Relaxed crystal structures

Ti4FeCd (P4/mmm), relaxed in r2SCAN:
{"group": "P4/mmm", "cell": {"a": 2.959, "c": 11.042}, "sites": [["Ti", "2g", 0, 0, 0.3036], ["Ti", "2h", 0.5, 0.5, 0.133], ["Fe", "1a", 0, 0, 0], ["Cd", "1d", 0.5, 0.5, 0.5]]}

Ti3Cd4C2 (R-3m), no spin, relaxed in r2SCAN:
{"group": "R-3m", "cell": {"a": 3.11, "c": 51.03}, "sites": [["Ti", "3a", 0, 0, 0], ["Ti", "6c", 0, 0, 0.2877], ["C", "6c", 0, 0, 0.3587], ["Cd", "6c", 0, 0, 0.093], ["Cd", "6c", 0, 0, 0.1912]]}

Ti2Cd (I4/mmm), relaxed in PBE:
{"group": "I4/mmm", "cell": {"a": 2.864, "c": 13.527}, "sites": [["Cd", "2a", 0, 0, 0], ["Ti", "4e", 0, 0, 0.3224]]}

Ti4CdZn (P4/mmm), relaxed in PBE:
{"group": "P4/mmm", "cell": {"a": 2.86, "c": 12.729}, "sites": [["Ti", "2g", 0, 0, 0.3127], ["Ti", "2h", 0.5, 0.5, 0.1562], ["Zn", "1a", 0, 0, 0], ["Cd", "1d", 0.5, 0.5, 0.5]]}

Ti4PdCd (P4/mmm), relaxed in r2SCAN:
{"group": "P4/mmm", "cell": {"a": 3.069, "c": 10.879}, "sites": [["Ti", "2g", 0, 0, 0.3156], ["Ti", "2h", 0.5, 0.5, 0.1537], ["Pd", "1a", 0, 0, 0], ["Cd", "1d", 0.5, 0.5, 0.5]]}

Ti4RhCd (P4/mmm), relaxed in r2SCAN:
{"group": "P4/mmm", "cell": {"a": 3.035, "c": 10.91}, "sites": [["Ti", "2g", 0, 0, 0.3108], ["Ti", "2h", 0.5, 0.5, 0.1469], ["Rh", "1a", 0, 0, 0], ["Cd", "1d", 0.5, 0.5, 0.5]]}

Ti6Pd2Cd (I4/mmm), relaxed in r2SCAN:
{"group": "I4/mmm", "cell": {"a": 3.086, "c": 31.561}, "sites": [["Cd", "2a", 0, 0, 0], ["Ti", "4e", 0, 0, 0.437], ["Ti", "4e", 0, 0, 0.1183], ["Pd", "4e", 0, 0, 0.3296], ["Ti", "4e", 0, 0, 0.2229]]}

Ti6PdCd2 (I4/mmm), no spin, relaxed in r2SCAN:
{"group": "I4/mmm", "cell": {"a": 3.075, "c": 33.234}, "sites": [["Pd", "2a", 0, 0, 0], ["Ti", "4e", 0, 0, 0.4499], ["Ti", "4e", 0, 0, 0.103], ["Cd", "4e", 0, 0, 0.3369], ["Ti", "4e", 0, 0, 0.2234]]}

Ti4CdZn (P4/mmm), no spin, relaxed in r2SCAN:
{"group": "P4/mmm", "cell": {"a": 2.897, "c": 12.254}, "sites": [["Ti", "2g", 0, 0, 0.3097], ["Ti", "2h", 0.5, 0.5, 0.1502], ["Zn", "1a", 0, 0, 0], ["Cd", "1d", 0.5, 0.5, 0.5]]}

Ti4PtCd (P4/mmm), relaxed in PBE:
{"group": "P4/mmm", "cell": {"a": 3.129, "c": 10.633}, "sites": [["Ti", "2g", 0, 0, 0.3136], ["Ti", "2h", 0.5, 0.5, 0.1521], ["Pt", "1a", 0, 0, 0], ["Cd", "1d", 0.5, 0.5, 0.5]]}

Ti4NiCd (P4/mmm), relaxed in PBE:
{"group": "P4/mmm", "cell": {"a": 2.959, "c": 11.406}, "sites": [["Ti", "2g", 0, 0, 0.3029], ["Ti", "2h", 0.5, 0.5, 0.1378], ["Ni", "1a", 0, 0, 0], ["Cd", "1d", 0.5, 0.5, 0.5]]}

Ti4NiCd (P4/mmm), relaxed in r2SCAN:
{"group": "P4/mmm", "cell": {"a": 2.947, "c": 11.305}, "sites": [["Ti", "2g", 0, 0, 0.3048], ["Ti", "2h", 0.5, 0.5, 0.1381], ["Ni", "1a", 0, 0, 0], ["Cd", "1d", 0.5, 0.5, 0.5]]}
